Relaxed structures: amorphous Fe73Co15P12

A learned potential made each cell by melting and quenching, and DFT then relaxed it at 0 K.

A cell of the glass, with its volume free (Co14Fe71P12), relaxed in r2SCAN:
97
Lattice="10.4775 0 0 0 10.4775 0 0 0 10.4775" pbc="T T T"
P 10.109 5.945 0.017
Fe 0.081 8.291 0.078
Fe 10.317 0.338 0.314
Co 1.263 4.231 0.289
Fe 5.556 4.686 0.541
P 6.973 6.893 0.641
Co 2.788 8.068 0.603
Co 4.594 0.949 0.802
Fe 3.092 5.62 1.044
Fe 6.954 0.222 1.309
Fe 2.289 0.18 1.399
Fe 3.427 2.867 1.543
P 7.492 3.725 1.525
Fe 0.83 2.379 1.605
Fe 9.671 4.359 1.724
Co 0.949 6.364 1.71
Fe 4.973 6.934 1.654
Fe 8.762 1.833 1.801
Fe 8.993 7.134 1.802
P 9.068 9.573 1.957
Fe 1.005 8.816 2.276
Fe 4.13 9.058 2.334
Fe 6.854 8.413 2.497
Fe 5.947 2.403 2.596
Fe 7.088 5.661 2.742
Fe 4.466 4.939 2.847
Fe 0.083 0.545 2.909
Fe 1.879 4.372 3.004
Fe 4.117 0.848 3.14
Fe 2.807 7.011 3.176
P 6.229 10.454 3.451
Fe 1.957 1.782 3.608
P 0.222 7.165 3.67
Fe 10.326 3.071 3.793
Fe 7.965 3.454 3.78
Co 9.575 5.336 3.834
Fe 3.867 3.001 4.137
Fe 2.262 9.76 4.137
Fe 8.339 1.111 4.159
Fe 5.624 7.014 4.342
Fe 8.355 7.536 4.267
Fe 9.816 9.484 4.54
Fe 5.796 4.219 4.637
Fe 4.706 9.554 4.92
Co 1.245 5.537 4.991
Fe 5.96 1.545 5.124
Co 3.582 5.164 5.15
P 0.062 1.335 5.202
Co 7.659 5.428 5.198
P 3.512 7.676 5.242
Fe 3.286 1.04 5.526
Fe 1.156 8.026 5.507
Fe 7.064 9.593 5.558
Fe 1.879 3.202 5.809
Fe 9.732 3.735 6.157
Fe 7.231 3.301 6.303
Co 9.663 6.325 6.269
Fe 7.261 7.356 6.509
Fe 4.652 2.908 6.572
Co 9.22 8.652 6.565
Fe 8.656 0.771 6.697
Fe 5.455 5.621 6.737
Fe 0.708 10.232 6.672
Fe 2.864 9.349 6.846
P 1.176 5.364 7.125
Fe 2.914 6.745 7.098
Fe 4.91 0.213 7.187
Fe 5.045 8.127 7.275
Fe 7.91 5.266 7.562
Co 2.552 1.343 7.722
Fe 3.382 4.49 7.657
Fe 6.616 1.613 7.834
Fe 0.731 7.814 7.908
Fe 7.162 9.345 8.048
Fe 0.041 1.448 8.28
Fe 8.457 3.061 8.346
Fe 1.329 3.437 8.398
Fe 5.974 4.097 8.592
Co 10.058 5.07 8.551
Fe 9.605 9.683 8.608
Fe 8.894 7.295 8.698
Fe 6.541 6.826 8.9
P 3.056 8.142 8.851
Fe 4.426 2.149 9.068
Fe 1.488 9.915 9.154
Fe 4.273 6.253 9.299
Co 3.785 10.189 9.322
Co 8.291 0.901 9.543
Fe 1.782 6.212 9.478
P 6.007 0.263 9.574
P 3.395 4.05 9.884
Fe 1.993 1.762 10.032
Fe 7.988 4.971 10.139
Fe 9.841 2.837 10.208
Fe 6.66 2.434 10.367
Fe 5.44 8.632 10.425
Fe 7.967 8.933 10.413

A cell of the glass, with its volume free (Co16Fe75P12), relaxed in r2SCAN:
103
Lattice="10.67 0 0 0 10.67 0 0 0 10.67" pbc="T T T"
Fe 9.99 2.784 0.238
Fe 3.85 1.532 0.302
Fe 5.803 5.461 0.375
Fe 2.689 9.053 0.37
Fe 5.924 3.101 0.464
Co 6.362 0.797 0.718
Fe 1.3 4.877 0.688
Fe 4.841 7.72 0.653
Fe 0.238 9.76 0.66
Fe 8.651 0.133 0.913
Fe 8.165 4.468 0.931
Fe 6.947 9.037 0.897
Fe 1.793 2.584 1.357
Co 2.573 6.661 1.44
Co 9.306 8.269 1.501
Fe 9.942 5.982 1.653
P 10.545 1.246 1.785
Fe 3.951 3.948 1.857
Fe 4.618 10.268 1.869
Fe 1.985 0.052 2.008
Fe 7.94 2.336 2.014
Fe 7.431 6.637 2.131
Fe 10.384 3.585 2.481
Co 4.955 6.136 2.52
Fe 1.004 8.191 2.544
Co 5.499 2.035 2.58
Fe 6.429 4.3 2.624
Fe 3.439 8.381 2.907
Fe 5.804 8.324 3.016
P 8.002 9.007 3.14
Fe 10.164 10.118 3.217
Fe 3.259 1.695 3.262
Fe 7.04 0.36 3.409
Fe 2.03 3.831 3.419
P 2.962 5.938 3.466
Fe 8.724 4.844 3.602
Fe 0.624 5.852 3.591
Fe 0.855 1.649 3.794
Fe 9.347 7.326 3.866
Fe 9.074 1.8 4.093
Co 4.797 10.386 4.21
Fe 4.454 4.103 4.281
Fe 2.338 10.094 4.311
Fe 6.743 6.021 4.538
Co 6.816 3.091 4.652
P 5.062 1.784 4.761
Fe 4.496 6.821 4.853
Fe 0.153 3.782 5.001
Fe 2.167 7.585 4.962
Co 0.136 8.671 5.119
Fe 6.661 8.807 5.183
Fe 8.79 10.066 5.321
P 0.619 0.2 5.547
P 8.616 3.672 5.588
Fe 2.411 5.032 5.579
Fe 2.392 2.486 5.73
P 4.191 8.888 5.679
Fe 0.125 6.042 5.898
Fe 6.678 0.633 6.078
Fe 8.433 7.019 6.083
Fe 10.005 1.874 6.377
P 4.729 5.258 6.43
Fe 3.906 0.658 6.504
Fe 4.95 2.965 6.643
Co 6.864 4.918 6.847
Fe 2.285 9.549 6.775
Fe 5.797 7.368 6.883
P 0.919 7.8 7.074
Fe 3.096 6.932 7.192
Fe 9.352 4.811 7.329
Fe 10.238 9.707 7.349
Fe 7.431 2.666 7.397
Fe 0.964 3.713 7.381
Fe 7.812 8.946 7.473
P 8.463 0.572 7.555
Co 5.403 9.74 7.572
Co 1.258 0.968 7.743
Co 3.16 4.596 7.904
P 7.584 6.542 8.207
Fe 9.786 7.21 8.316
Fe 3.148 2.303 8.404
Co 1.115 5.91 8.362
Co 9.777 2.688 8.584
Fe 5.444 1.256 8.695
Fe 5.079 6.015 8.811
Fe 4.024 8.338 8.824
Fe 5.43 3.606 8.871
Fe 3.216 10.64 8.887
Fe 1.187 9.09 9.085
Fe 7.665 4.452 9.265
Fe 7.249 10.427 9.348
Fe 9.899 0.436 9.39
Co 6.43 8.075 9.372
P 1.307 3.255 9.654
Fe 10.094 4.972 9.776
Fe 2.844 6.579 9.829
Fe 9.089 8.916 9.824
Fe 7.8 2.1 9.914
Fe 1.445 0.936 10.245
Fe 3.472 4.188 10.249
Co 5.034 9.942 10.201
Fe 8.305 6.729 10.481
Fe 0.426 7.309 10.632

A cell of the glass, with its volume free (Co14Fe71P12), relaxed in r2SCAN:
97
Lattice="10.4737 0 0 0 10.4737 0 0 0 10.4737" pbc="T T T"
Fe 4.812 3.188 0.059
Fe 0.822 7.223 0.538
Fe 9.864 2.673 0.585
Co 2.11 3.381 0.712
Fe 6.684 4.675 0.703
Co 7.261 8.604 0.656
Fe 1.434 9.67 0.653
Co 5.938 0.563 0.765
Fe 10.429 5.047 0.757
Fe 3.312 7.31 0.865
Fe 5.739 6.836 1.282
P 7.992 1.509 1.399
Co 4.21 4.722 1.826
Co 8.286 6.481 1.827
Fe 1.827 1.421 1.891
Fe 9.723 8.727 1.86
Fe 10.078 0.677 1.952
Fe 4.119 1.95 2.007
Co 3.551 9.918 2.043
Fe 6.321 2.817 2.097
P 5.564 9.131 2.093
Fe 8.515 4.178 2.285
Fe 2.023 5.474 2.29
Fe 1.713 7.946 2.618
Fe 7.775 10.001 2.586
Fe 0.304 3.486 2.737
Fe 10.267 6.029 3.237
Fe 4.058 7.057 3.173
Fe 2.65 3.301 3.309
Co 5.89 5.401 3.287
Fe 6.784 7.698 3.339
Co 1.352 10.125 3.279
Fe 5.843 0.817 3.491
Fe 8.56 1.813 3.643
P 7.103 3.695 4.035
Co 8.945 8.05 4.023
Fe 3.274 0.791 4.23
Fe 9.738 10.248 4.24
Fe 4.893 3.006 4.251
Fe 0.745 1.815 4.411
Fe 8.049 5.807 4.359
Fe 5.24 9.238 4.53
Fe 1.847 6.522 4.688
P 0.554 8.397 4.722
Fe 2.874 8.767 4.661
Fe 1.034 4.332 5.037
Fe 3.659 5.009 4.971
Fe 9.152 3.757 5.13
Fe 7.475 10.162 5.197
Fe 5.194 6.981 5.386
Fe 6.931 2.114 5.56
P 2.763 2.775 5.562
Fe 6.338 4.845 5.941
Fe 10.045 6.432 5.875
Fe 7.486 7.646 5.882
Fe 1.326 10.414 5.956
Fe 5.156 0.709 6.088
Fe 9.309 1.333 6.124
P 3.148 7.072 6.464
Fe 9.438 9.084 6.506
Fe 4.67 3.314 6.758
Fe 3.706 9.327 6.778
Fe 1.193 8.073 6.937
Fe 0.969 2.52 7.04
Co 6.195 9.097 7.138
P 10.047 4.369 7.226
Fe 1.782 5.344 7.28
Fe 8.219 5.732 7.327
Fe 7.794 3.239 7.395
Fe 3.104 1.346 7.452
Co 4.191 5.562 7.629
P 6.185 6.697 7.619
Fe 7.363 0.758 7.655
P 0.007 0.225 7.904
Fe 8.185 8.156 8.394
Co 5.43 2.047 8.505
Co 2.118 10.006 8.523
Fe 9.453 2.118 8.643
Fe 6.154 4.393 8.639
Fe 10.378 6.347 8.69
Fe 4.791 10.347 8.658
Fe 3.139 3.426 8.778
Fe 2.485 7.563 8.923
Fe 0.687 3.812 9.157
Fe 0.018 8.869 9.233
Fe 5.215 7.926 9.295
P 6.802 9.828 9.389
Fe 8.716 4.423 9.475
Co 7.248 6.392 9.723
Fe 1.044 1.346 9.798
Fe 7.311 2.47 9.932
Fe 2.223 5.426 10.044
Fe 4.642 5.679 9.953
Fe 8.933 0.043 10.223
Fe 3.434 1.135 10.243
P 3.541 9.293 10.212
P 9.099 7.444 10.422

A cell of the glass, with its volume free (Co16Fe75P12), relaxed in r2SCAN:
103
Lattice="10.7011 0 0 0 10.7011 0 0 0 10.7011" pbc="T T T"
Fe 9.067 3.081 0.165
Fe 3.61 9.332 0.266
Fe 5.955 0.086 0.396
Fe 4.859 3.98 0.521
Fe 4.271 1.602 0.708
Co 2.148 7.043 0.685
Fe 2.423 3.102 1.017
P 0.684 0.193 1.079
Fe 0.683 5.117 1.115
Fe 5.837 8.469 1.097
Fe 9.879 9.283 1.132
Fe 6.954 2.348 1.243
Co 8.602 5.458 1.346
Fe 0.264 2.454 1.711
Fe 8.087 7.777 1.719
Co 3.361 5.257 1.752
Fe 6.2 6.105 1.814
Fe 9.142 0.901 1.922
Co 1.822 9.037 1.882
Fe 2.623 0.592 2.037
Fe 10.45 7.128 2.281
P 8.658 3.457 2.417
Fe 3.958 7.556 2.432
Fe 7.342 10.132 2.425
Fe 4.606 9.944 2.601
P 5.566 1.292 2.729
Fe 6.128 3.891 2.774
Fe 3.824 2.774 2.94
Co 1.912 6.599 3.244
Fe 1.716 4.236 3.336
Fe 0.332 0.05 3.399
Fe 10.193 4.943 3.494
Fe 9.287 8.914 3.55
Fe 7.566 1.863 3.721
Fe 6.393 8.11 3.669
Fe 1.69 1.967 3.756
Fe 8.336 6.429 3.785
Co 10.003 2.486 3.948
Fe 4.044 4.877 3.927
P 0.981 8.574 3.869
P 6.127 5.753 4.122
Fe 3.582 0.699 4.596
Fe 6.204 10.609 4.554
Fe 8.926 0.301 4.817
P 4.386 9.122 4.77
Co 5.289 2.419 4.854
Fe 7.409 3.941 4.984
Fe 10.68 6.968 5.042
Fe 4.488 6.861 5.193
Fe 2.283 5.568 5.438
Fe 2.984 3.016 5.555
Fe 0.65 1.077 5.74
Co 0.636 3.769 5.685
Fe 8.515 8.137 5.729
Co 0.029 9.421 5.695
Fe 9.198 5.233 5.927
Fe 2.363 9.761 5.943
Fe 5.069 4.553 6.145
Fe 9.246 2.555 6.175
Fe 6.988 6.301 6.166
Co 6.105 8.525 6.249
P 7.378 10.248 6.419
Co 7.006 1.844 6.501
Fe 4.916 0.002 6.795
P 0.492 5.787 6.951
Co 3.984 8.287 6.997
P 3.755 6.075 7.231
Co 1.657 7.797 7.22
Fe 9.345 0.158 7.312
Fe 2.77 1.165 7.33
Co 4.839 2.465 7.472
Fe 7.204 4.041 7.546
Fe 10.103 7.887 7.623
Fe 2.187 4.356 7.769
Fe 0.598 2.107 7.901
Fe 0.821 10.247 7.928
Fe 9.976 4.168 8.039
Co 5.878 6.641 8.229
Fe 7.727 8.522 8.183
Fe 8.458 6.14 8.275
Fe 6.858 0.309 8.518
Fe 8.639 2.268 8.538
Fe 3.014 9.677 8.519
Fe 4.812 4.614 8.77
Fe 3.121 7.269 9.112
Fe 4.507 0.622 9.205
Fe 0.764 6.171 9.213
Fe 5.401 8.891 9.176
P 9.704 9.405 9.237
Fe 3.296 2.782 9.341
Fe 6.11 2.486 9.581
Fe 0.722 3.373 9.937
Fe 10.205 0.798 9.967
Fe 2.022 0.864 9.983
Fe 1.144 8.708 9.993
Fe 6.98 4.798 10.105
P 9.633 5.099 10.096
Fe 2.71 5.031 10.174
Co 7.127 7.13 10.242
P 7.946 1.082 10.404
Fe 9.545 7.363 10.352
Fe 7.826 9.472 10.536
Fe 4.748 6.534 10.65
